Relaxed structures from a DFT study of the reaction Ga(CH3)3(g) + H* → Ga(CH3)2* + CH4(g) (exchange with a surface group; the molecule's C atom bonds to the surface group's H atom, and the rest of the molecule stays on the surface) at a surface P atom on H-covered GaP(001)-2×2

They can include metastable forms and reference structures, such as a clean host or a free molecule. Learned potentials proposed many of the starting structures, and made any amorphous part.

A slab (C3Ga25H25P32), relaxed in r2SCAN+rVV10 with the first 28 atoms held:
85
Lattice="10.8736 0 0 0 10.8736 0 0 0 25" pbc="T T F"
H 0.59 0.59 6
H 6.027 0.59 6
H 2.128 2.128 6
H 7.565 2.128 6
H 4.846 4.846 6
H 10.283 4.846 6
H 0.59 6.027 6
H 6.027 6.027 6
H 2.128 7.565 6
H 7.565 7.565 6
H 4.846 10.283 6
H 10.283 10.283 6
P 1.359 1.359 6.929
P 6.796 1.359 6.929
P 4.078 4.078 6.929
P 9.514 4.078 6.929
P 1.359 6.796 6.929
P 6.796 6.796 6.929
P 4.078 9.514 6.929
P 9.514 9.514 6.929
Ga 2.718 0 8.288
Ga 8.155 0 8.288
Ga 0 2.718 8.288
Ga 5.437 2.718 8.288
Ga 2.718 5.437 8.288
Ga 8.155 5.437 8.288
Ga 0 8.155 8.288
Ga 5.437 8.155 8.288
P 4.112 1.351 9.648
P 6.866 4.03 9.641
P 1.354 4.11 9.644
P 9.552 6.787 9.647
P 1.43 9.467 9.642
P 6.788 9.548 9.642
P 9.465 1.433 9.652
P 4.027 6.871 9.652
Ga 0.034 0.027 10.847
Ga 5.466 5.462 10.842
Ga 2.769 2.771 10.901
Ga 8.214 8.216 10.893
Ga 5.467 0.02 11.12
Ga 0.037 5.46 11.12
Ga 8.202 2.784 11.166
Ga 2.771 8.226 11.168
P 1.4 1.383 12.15
P 6.838 6.826 12.132
P 4.129 4.123 12.174
P 9.566 9.565 12.173
P 6.826 1.392 12.568
P 9.567 4.126 12.594
P 1.39 6.843 12.573
P 4.121 9.573 12.606
Ga 0.103 2.538 13.717
Ga 5.257 2.799 13.733
Ga 2.925 5.394 13.712
Ga 8.144 5.7 13.716
Ga 5.578 8.015 13.697
Ga 10.706 8.268 13.744
Ga 8.4 10.861 13.724
Ga 2.682 0.255 13.764
P 2.018 3.484 14.85
P 6.239 4.716 14.838
P 7.483 8.922 14.849
P 0.74 10.207 14.875
P 4.67 6.293 15.039
P 10.044 0.908 15.15
P 3.593 1.923 15.173
P 9.043 7.347 15.153
H 3.232 8.993 15.732
H 1.677 3.835 16.175
H 6.536 4.45 16.195
H 7.132 9.235 16.181
H 1.048 9.891 16.216
H 4.767 9.606 16.36
C 3.856 9.064 16.629
H 1.785 6.333 17.119
Ga 4.205 7.233 17.356
H 3.314 9.68 17.352
H 6.779 7.213 17.727
C 2.578 6.225 17.866
H 2.785 5.161 18.001
C 5.905 6.905 18.307
H 6.027 5.85 18.563
H 2.183 6.604 18.813
H 5.919 7.47 19.242

A slab (C3Ga25H25P32), relaxed in r2SCAN+rVV10 with the first 28 atoms held:
85
Lattice="10.8736 0 0 0 10.8736 0 0 0 25" pbc="T T F"
H 0.59 0.59 6
H 6.027 0.59 6
H 2.128 2.128 6
H 7.565 2.128 6
H 4.846 4.846 6
H 10.283 4.846 6
H 0.59 6.027 6
H 6.027 6.027 6
H 2.128 7.565 6
H 7.565 7.565 6
H 4.846 10.283 6
H 10.283 10.283 6
P 1.359 1.359 6.929
P 6.796 1.359 6.929
P 4.078 4.078 6.929
P 9.514 4.078 6.929
P 1.359 6.796 6.929
P 6.796 6.796 6.929
P 4.078 9.514 6.929
P 9.514 9.514 6.929
Ga 2.718 0 8.288
Ga 8.155 0 8.288
Ga 0 2.718 8.288
Ga 5.437 2.718 8.288
Ga 2.718 5.437 8.288
Ga 8.155 5.437 8.288
Ga 0 8.155 8.288
Ga 5.437 8.155 8.288
P 9.465 1.432 9.646
P 6.868 4.029 9.641
P 1.353 4.109 9.643
P 4.027 6.872 9.646
P 1.43 9.468 9.642
P 6.79 9.547 9.644
P 4.115 1.349 9.653
P 9.55 6.788 9.654
Ga 0.024 0.022 10.842
Ga 5.468 5.467 10.835
Ga 2.772 2.776 10.901
Ga 8.21 8.217 10.905
Ga 5.479 0.023 11.126
Ga 0.037 5.455 11.125
Ga 8.206 2.778 11.161
Ga 2.771 8.221 11.162
P 1.386 1.391 12.139
P 6.828 6.827 12.139
P 4.128 4.138 12.167
P 9.559 9.574 12.184
P 6.846 1.391 12.577
P 9.56 4.117 12.598
P 1.399 6.837 12.567
P 4.137 9.554 12.601
Ga 2.661 0.211 13.703
Ga 0.09 2.525 13.727
Ga 5.313 2.851 13.706
Ga 2.977 5.44 13.725
Ga 8.128 5.688 13.718
Ga 5.558 7.973 13.736
Ga 10.707 8.251 13.724
Ga 8.406 10.853 13.771
P 2.002 3.517 14.827
P 6.205 4.763 14.863
P 7.489 8.896 14.861
P 0.767 10.172 14.862
P 3.573 1.946 15.025
P 9.057 7.325 15.139
P 10.081 0.88 15.184
P 4.632 6.33 15.165
H 6.278 0.507 15.78
H 1.723 3.796 16.185
H 6.534 4.43 16.196
H 7.156 9.194 16.2
H 1.13 9.851 16.19
H 6.891 2.047 16.398
C 6.337 1.144 16.67
H 3.592 9.963 17.175
H 6.932 0.608 17.414
Ga 4.495 1.512 17.359
H 4.412 4.099 17.645
C 3.474 10.777 17.896
H 2.408 0.119 18.002
C 4.151 3.236 18.263
H 3.103 3.336 18.553
H 3.831 10.408 18.861
H 4.749 3.298 19.177

A slab (C2Ga25H21P32), relaxed in r2SCAN+rVV10 with the first 28 atoms held:
80
Lattice="10.8736 0 0 0 10.8736 0 0 0 25" pbc="T T F"
H 0.59 0.59 6
H 6.027 0.59 6
H 2.128 2.128 6
H 7.565 2.128 6
H 4.846 4.846 6
H 10.283 4.846 6
H 0.59 6.027 6
H 6.027 6.027 6
H 2.128 7.565 6
H 7.565 7.565 6
H 4.846 10.283 6
H 10.283 10.283 6
P 1.359 1.359 6.929
P 6.796 1.359 6.929
P 4.078 4.078 6.929
P 9.514 4.078 6.929
P 1.359 6.796 6.929
P 6.796 6.796 6.929
P 4.078 9.514 6.929
P 9.514 9.514 6.929
Ga 2.718 0 8.288
Ga 8.155 0 8.288
Ga 0 2.718 8.288
Ga 5.437 2.718 8.288
Ga 2.718 5.437 8.288
Ga 8.155 5.437 8.288
Ga 0 8.155 8.288
Ga 5.437 8.155 8.288
P 9.462 1.437 9.642
P 6.867 4.032 9.641
P 1.354 4.109 9.649
P 4.029 6.868 9.644
P 1.432 9.463 9.637
P 6.788 9.548 9.647
P 4.112 1.353 9.656
P 9.552 6.785 9.654
Ga 0.038 0.037 10.82
Ga 5.457 5.456 10.846
Ga 2.783 2.788 10.918
Ga 8.2 8.201 10.9
Ga 5.48 0.032 11.132
Ga 0.029 5.451 11.129
Ga 8.205 2.779 11.161
Ga 2.774 8.219 11.154
P 1.391 1.389 12.136
P 6.824 6.816 12.146
P 4.147 4.123 12.195
P 9.554 9.589 12.151
P 6.822 1.43 12.579
P 9.56 4.114 12.61
P 1.423 6.81 12.568
P 4.128 9.552 12.591
Ga 10.787 8.311 13.636
Ga 8.412 0.04 13.697
Ga 2.728 0.277 13.701
Ga 0.126 2.542 13.73
Ga 7.906 5.464 13.722
Ga 5.485 7.916 13.72
Ga 5.356 2.938 13.814
Ga 3.022 5.423 13.77
P 2.059 3.467 14.844
P 7.396 8.994 14.776
P 0.786 10.201 14.841
P 8.945 7.392 14.877
P 3.632 1.906 15.125
P 10.076 0.882 15.161
P 6.278 4.654 15.198
P 4.681 6.286 15.213
H 7.157 9.233 16.15
H 1.715 3.764 16.182
H 1.116 9.841 16.172
H 1.148 6.255 16.567
H 10.775 5.096 17.035
Ga 9.828 7.438 17.025
C 0.324 6.077 17.264
H 9.235 9.794 17.743
C 9.18 8.818 18.229
H 0.724 6.066 18.277
H 8.135 8.63 18.483
H 9.765 8.843 19.149
